Relaxed structures: Fm-3m Pd(111) on Pmmn Cu3Al(001)

13 cells of Pd(111) on 4 of Cu3Al(001), with [13-4] along [210]; the film is strained by +2.6% and −3.0% in the plane and +0.4% along its normal. The learned potential PET-MAD placed the film on the substrate, for up to three pairs of terminations. DFT then relaxed up to 6 Å on each side of the interface, with the rest of the substrate held and the rest of the film rigid, and the same atoms of each slab alone.

The interface (Al24Cu72Pd78), relaxed in r2SCAN+rVV10:
174
Lattice="8.3503 5.0961 0 -8.3503 5.0961 0 0 0 38.4" pbc="T T F"
Cu -2.086 2.546 6.828
Cu 2.089 2.546 6.828
Al -6.263 5.094 6.782
Al -2.088 5.094 6.782
Al 2.087 5.094 6.782
Al 6.262 5.094 6.782
Cu -2.086 7.641 6.828
Cu 2.089 7.641 6.828
Cu 0 1.275 7.428
Cu -4.174 3.814 7.428
Cu 0.001 3.814 7.428
Cu 4.176 3.814 7.428
Cu -4.175 6.371 7.428
Cu 0 6.371 7.428
Cu 4.176 6.371 7.428
Cu 0.001 8.91 7.428
Cu 2.086 1.273 8.974
Cu -2.087 3.821 8.974
Cu 2.088 3.821 8.974
Cu -2.089 6.369 8.974
Cu 2.086 6.369 8.974
Cu 6.261 6.369 8.974
Cu -2.087 8.917 8.974
Cu 2.088 8.917 8.974
Al -4.176 2.548 9.683
Al -0.001 2.548 9.683
Al 4.175 2.548 9.683
Cu -4.176 5.095 9.66
Cu 0 5.095 9.66
Cu 4.175 5.095 9.66
Al 0 7.644 9.683
Cu 0 10.191 9.66
Cu -2.087 2.546 11.165
Cu 2.088 2.546 11.165
Al -6.263 5.096 11.168
Al -2.088 5.096 11.168
Al 2.087 5.096 11.168
Al 6.263 5.096 11.168
Cu -2.087 7.643 11.165
Cu 2.088 7.643 11.165
Cu 0 1.27 11.899
Cu -4.175 3.826 11.899
Cu 0 3.826 11.899
Cu 4.175 3.826 11.899
Cu -4.175 6.366 11.899
Cu 0 6.366 11.899
Cu 4.175 6.366 11.899
Cu 0 8.922 11.899
Cu -2.088 1.278 13.349
Cu 2.088 1.278 13.349
Cu -2.088 3.818 13.349
Cu 2.088 3.818 13.349
Cu -2.088 6.374 13.349
Cu 2.088 6.374 13.349
Cu -2.088 8.914 13.349
Cu 2.088 8.914 13.349
Al 0.003 2.536 14.098
Al -4.176 2.566 14.101
Al 4.166 2.557 14.092
Cu -8.335 5.087 14.085
Cu -4.178 5.105 14.11
Cu -0.001 5.084 14.103
Cu 4.162 5.107 14.082
Al 0.007 7.628 14.089
Al 6.264 5.103 15.523
Cu 2.08 2.549 15.635
Cu -2.085 2.561 15.603
Al -6.251 5.087 15.62
Al -2.092 5.089 15.599
Al 2.076 5.106 15.608
Cu -2.092 7.623 15.564
Cu 2.094 7.645 15.651
Cu 0.023 1.233 16.31
Cu -0.006 3.775 16.312
Cu -4.169 3.852 16.343
Cu 4.143 3.854 16.291
Cu -0.002 6.344 16.309
Cu -4.184 6.421 16.315
Cu 4.169 6.411 16.279
Cu 0.017 8.875 16.273
Cu -2.022 1.254 17.741
Cu 6.231 3.824 17.654
Cu -2.173 6.374 17.832
Cu -2.051 3.824 17.904
Cu 2.066 3.899 17.876
Cu -6.247 6.327 17.867
Cu 2.084 6.392 17.95
Cu 2.097 8.864 17.959
Cu -0.065 5.032 18.386
Cu -4.168 5.194 18.423
Cu 4.259 5.232 18.363
Cu -0.013 10.019 18.4
Al 0.059 2.395 18.539
Al -4.038 2.626 18.515
Al -0.163 7.53 18.486
Al 4.106 2.745 18.561
Pd -1.944 8.876 20.145
Pd 1.951 2.592 20.207
Pd 5.729 6.505 20.248
Pd -5.83 4.992 20.321
Pd -1.245 6.186 20.345
Pd -3.245 4.103 20.445
Pd 1.332 5.337 20.377
Pd 3.091 7.253 20.436
Pd -0.702 3.508 20.452
Pd 0.662 8.264 20.502
Pd -0.05 0.806 20.575
Pd 3.833 4.443 20.574
Pd -3.797 6.775 20.558
Pd 0.921 3.801 22.65
Pd 1.554 1.08 22.696
Pd -1.072 1.911 22.734
Pd -3.614 2.61 22.693
Pd -1.677 4.642 22.717
Pd 5.424 4.994 22.651
Pd 2.826 5.749 22.74
Pd 0.279 6.56 22.667
Pd -2.278 7.369 22.692
Pd 2.192 8.527 22.732
Pd -0.403 9.327 22.717
Pd 3.464 2.973 22.752
Pd -4.257 5.332 22.753
Pd 0.519 2.292 24.95
Pd -0.116 5.03 24.942
Pd -2.058 3.082 24.971
Pd 5.026 3.468 24.959
Pd -4.619 3.839 24.988
Pd 2.444 4.231 24.969
Pd -7.19 4.641 24.969
Pd 6.941 5.428 24.958
Pd -2.691 5.827 24.971
Pd 4.38 6.198 24.958
Pd -5.263 6.586 24.981
Pd 1.806 6.982 24.964
Pd -0.752 7.771 24.952
Pd 0.142 0.747 27.21
Pd -2.427 1.531 27.21
Pd 2.069 2.707 27.21
Pd -0.5 3.491 27.21
Pd -3.07 4.275 27.21
Pd 3.996 4.667 27.21
Pd -5.639 5.059 27.21
Pd 1.427 5.451 27.21
Pd -1.143 6.235 27.21
Pd -3.712 7.019 27.21
Pd 3.354 7.411 27.21
Pd 0.784 8.195 27.21
Pd -1.785 8.979 27.21
Pd 1.704 1.19 29.433
Pd -0.865 1.974 29.433
Pd -3.435 2.758 29.433
Pd 3.631 3.15 29.433
Pd 1.062 3.934 29.433
Pd -1.508 4.718 29.433
Pd 5.558 5.11 29.433
Pd -4.077 5.502 29.433
Pd 2.989 5.894 29.433
Pd 0.419 6.678 29.433
Pd -2.15 7.462 29.433
Pd 2.346 8.638 29.433
Pd -0.223 9.422 29.433
Pd 0.697 2.417 31.691
Pd -1.872 3.201 31.691
Pd 5.193 3.593 31.691
Pd -4.442 3.985 31.691
Pd 2.624 4.377 31.691
Pd -7.011 4.769 31.691
Pd 0.055 5.161 31.691
Pd 7.12 5.553 31.691
Pd -2.515 5.945 31.691
Pd 4.551 6.337 31.691
Pd -5.084 6.729 31.691
Pd 1.982 7.121 31.691
Pd -0.588 7.905 31.691

The strained slab of Fm-3m Pd(111) alone (Pd78), relaxed in r2SCAN+rVV10:
78
Lattice="8.3503 5.0961 0 -8.3503 5.0961 0 0 0 25.6" pbc="T T F"
Pd -0.061 0.615 7.205
Pd 1.865 2.576 7.203
Pd -0.704 3.36 7.202
Pd -3.273 4.144 7.2
Pd 3.792 4.535 7.201
Pd -5.842 4.928 7.202
Pd 1.222 5.319 7.202
Pd -1.347 6.104 7.202
Pd 5.719 6.494 7.202
Pd -3.916 6.889 7.201
Pd 3.15 7.28 7.201
Pd 0.581 8.062 7.203
Pd -1.988 8.848 7.202
Pd 1.516 1.06 9.461
Pd -1.053 1.844 9.46
Pd -3.622 2.63 9.459
Pd 3.445 3.02 9.461
Pd 0.874 3.804 9.462
Pd -1.695 4.588 9.46
Pd 5.371 4.98 9.461
Pd -4.264 5.372 9.46
Pd 2.802 5.764 9.46
Pd 0.233 6.546 9.462
Pd -2.337 7.331 9.461
Pd 2.158 8.508 9.46
Pd -0.411 9.29 9.461
Pd 0.521 2.281 11.69
Pd -2.049 3.065 11.689
Pd 5.017 3.457 11.689
Pd -4.618 3.85 11.689
Pd 2.448 4.242 11.689
Pd -7.187 4.632 11.69
Pd -0.123 5.025 11.69
Pd 6.944 5.417 11.689
Pd -2.692 5.808 11.69
Pd 4.375 6.202 11.689
Pd -5.261 6.594 11.689
Pd 1.806 6.986 11.689
Pd -0.764 7.769 11.69
Pd 0.158 0.754 13.92
Pd -2.411 1.538 13.92
Pd 2.085 2.714 13.92
Pd -0.484 3.498 13.92
Pd -3.053 4.282 13.92
Pd 4.012 4.674 13.92
Pd -5.623 5.066 13.92
Pd 1.443 5.458 13.92
Pd -1.126 6.242 13.92
Pd -3.696 7.026 13.92
Pd 3.37 7.418 13.92
Pd 0.801 8.202 13.92
Pd -1.769 8.986 13.92
Pd 1.72 1.197 16.143
Pd -0.849 1.981 16.143
Pd -3.418 2.765 16.143
Pd 3.647 3.157 16.143
Pd 1.078 3.941 16.143
Pd -1.491 4.725 16.143
Pd 5.574 5.117 16.143
Pd -4.061 5.509 16.143
Pd 3.005 5.901 16.143
Pd 0.436 6.685 16.143
Pd -2.133 7.469 16.143
Pd 2.363 8.645 16.143
Pd -0.207 9.429 16.143
Pd 0.713 2.424 18.4
Pd -1.856 3.208 18.4
Pd 5.21 3.6 18.4
Pd -4.425 3.992 18.4
Pd 2.64 4.384 18.4
Pd -6.994 4.776 18.4
Pd 0.071 5.168 18.4
Pd 7.137 5.56 18.4
Pd -2.498 5.952 18.4
Pd 4.567 6.344 18.4
Pd -5.067 6.736 18.4
Pd 1.998 7.128 18.4
Pd -0.571 7.912 18.4

The interface (Al24Cu72Pd78), relaxed in r2SCAN+rVV10:
174
Lattice="8.3503 5.0961 0 -8.3503 5.0961 0 0 0 38.4" pbc="T T F"
Cu -6.265 3.83 6.822
Cu -2.09 3.83 6.822
Cu 2.086 3.83 6.822
Cu 6.261 3.83 6.822
Cu -6.264 6.36 6.823
Cu -2.089 6.36 6.823
Cu 2.086 6.36 6.823
Cu 6.261 6.36 6.823
Al -4.176 2.549 7.345
Al -0.001 2.549 7.345
Al 4.174 2.549 7.345
Al -0.001 7.645 7.345
Cu -4.175 5.094 7.424
Cu 0 5.094 7.424
Cu 4.175 5.094 7.424
Cu 0 10.19 7.424
Cu -2.087 2.547 8.98
Cu 2.088 2.547 8.98
Al -6.261 5.096 8.966
Al -2.086 5.096 8.966
Al 2.089 5.096 8.966
Al 6.265 5.096 8.966
Cu -2.088 7.643 8.98
Cu 2.088 7.643 8.98
Cu 0 1.281 9.671
Cu -4.176 3.815 9.672
Cu -0.001 3.815 9.672
Cu 4.175 3.815 9.672
Cu -4.175 6.377 9.671
Cu 0 6.377 9.671
Cu 4.175 6.377 9.671
Cu -0.001 8.911 9.672
Cu -2.088 3.819 11.15
Cu 2.088 3.819 11.15
Cu -2.088 8.915 11.15
Cu 2.088 8.915 11.15
Cu -2.087 1.276 11.151
Cu 2.088 1.276 11.151
Cu -2.088 6.372 11.151
Cu 2.088 6.372 11.151
Cu 0 0 11.88
Al -4.175 2.548 11.893
Al 0 2.548 11.893
Al 4.175 2.548 11.893
Cu -4.175 5.096 11.88
Cu 0 5.096 11.88
Cu 4.175 5.096 11.88
Al 0 7.644 11.893
Al -6.263 5.096 13.346
Al -2.088 5.096 13.346
Al 2.088 5.096 13.346
Al 6.263 5.096 13.346
Cu -2.088 2.548 13.359
Cu 2.088 2.548 13.359
Cu -2.088 7.644 13.359
Cu 2.088 7.644 13.359
Cu -0.013 1.274 14.076
Cu -4.162 3.822 14.074
Cu -0.001 3.85 14.098
Cu 4.178 3.823 14.1
Cu 4.175 6.342 14.097
Cu -4.159 6.355 14.082
Cu -0.002 6.37 14.104
Cu -0.016 8.934 14.085
Cu 2.088 1.29 15.529
Cu 2.086 8.904 15.531
Cu -2.074 3.832 15.63
Cu 2.089 3.844 15.6
Cu 6.248 3.834 15.631
Cu -2.071 6.362 15.632
Cu 2.085 6.352 15.607
Cu 6.249 6.366 15.626
Al -0.003 2.572 16.218
Cu -4.139 5.069 16.248
Al 4.179 7.624 16.212
Cu -0.038 0.033 16.255
Cu 0.011 5.135 16.312
Cu 4.163 5.057 16.308
Al -4.16 7.602 16.25
Al -0.014 7.691 16.257
Al -6.269 5.1 17.661
Cu 2.152 2.555 17.773
Cu 2.021 7.644 17.789
Cu -2.086 2.558 17.915
Cu -2.083 7.639 17.883
Al 6.256 5.177 18.119
Al -2.081 5.027 18.157
Al 2.092 5.093 18.195
Cu 0.114 1.389 18.349
Cu -4.295 3.722 18.333
Cu 0.077 3.841 18.35
Cu 4.097 6.36 18.34
Cu 4.204 3.689 18.405
Cu -4.179 6.231 18.405
Cu -0.013 6.501 18.406
Cu -0.004 9.067 18.416
Pd -6.23 5.105 20.056
Pd 6.023 3.891 20.247
Pd 1.433 2.731 20.275
Pd -1.774 6.314 20.277
Pd 2.816 7.485 20.284
Pd -1.177 3.511 20.398
Pd 3.401 4.808 20.425
Pd 0.824 5.406 20.435
Pd 5.421 6.67 20.352
Pd -0.46 0.658 20.54
Pd -3.645 4.454 20.504
Pd -4.354 7.213 20.563
Pd 0.257 8.097 20.568
Pd 1.136 1.21 22.628
Pd -4.014 2.774 22.632
Pd 4.992 5.125 22.636
Pd 1.793 8.688 22.645
Pd -1.454 1.981 22.7
Pd 2.995 3.234 22.714
Pd 0.446 3.928 22.672
Pd -2.103 4.749 22.7
Pd -4.693 5.552 22.69
Pd 2.388 5.955 22.671
Pd -0.198 6.647 22.73
Pd -2.74 7.489 22.684
Pd -0.818 9.391 22.729
Pd 2.653 1.647 24.93
Pd 0.091 2.418 24.933
Pd -2.485 3.198 24.932
Pd 4.579 3.613 24.931
Pd -5.042 3.99 24.919
Pd 2.001 4.402 24.942
Pd -7.609 4.782 24.929
Pd 6.509 5.551 24.939
Pd -3.129 5.954 24.943
Pd 3.943 6.347 24.908
Pd 1.372 7.142 24.934
Pd -0.562 5.155 24.954
Pd -1.201 7.904 24.956
Pd -0.294 0.886 27.181
Pd 1.633 2.846 27.181
Pd -0.936 3.63 27.181
Pd 6.13 4.022 27.181
Pd -3.505 4.414 27.181
Pd 3.56 4.806 27.181
Pd -6.075 5.198 27.181
Pd 0.991 5.59 27.181
Pd -1.578 6.374 27.181
Pd 5.487 6.766 27.181
Pd -4.148 7.158 27.181
Pd 2.918 7.55 27.181
Pd 0.349 8.334 27.181
Pd 1.268 1.329 29.404
Pd -1.301 2.113 29.404
Pd -3.87 2.897 29.404
Pd 3.195 3.289 29.404
Pd 0.626 4.073 29.404
Pd -1.943 4.857 29.404
Pd 5.122 5.249 29.404
Pd -4.513 5.641 29.404
Pd 2.553 6.033 29.404
Pd -0.016 6.817 29.404
Pd -2.586 7.601 29.404
Pd 1.911 8.777 29.404
Pd -0.659 9.561 29.404
Pd 2.83 1.772 31.662
Pd 0.261 2.556 31.662
Pd -2.308 3.34 31.662
Pd 4.757 3.732 31.662
Pd -4.877 4.124 31.662
Pd 2.188 4.516 31.662
Pd -7.447 4.908 31.662
Pd -0.381 5.3 31.662
Pd 6.684 5.692 31.662
Pd -2.95 6.084 31.662
Pd 4.115 6.476 31.662
Pd 1.546 7.26 31.662
Pd -1.023 8.044 31.662
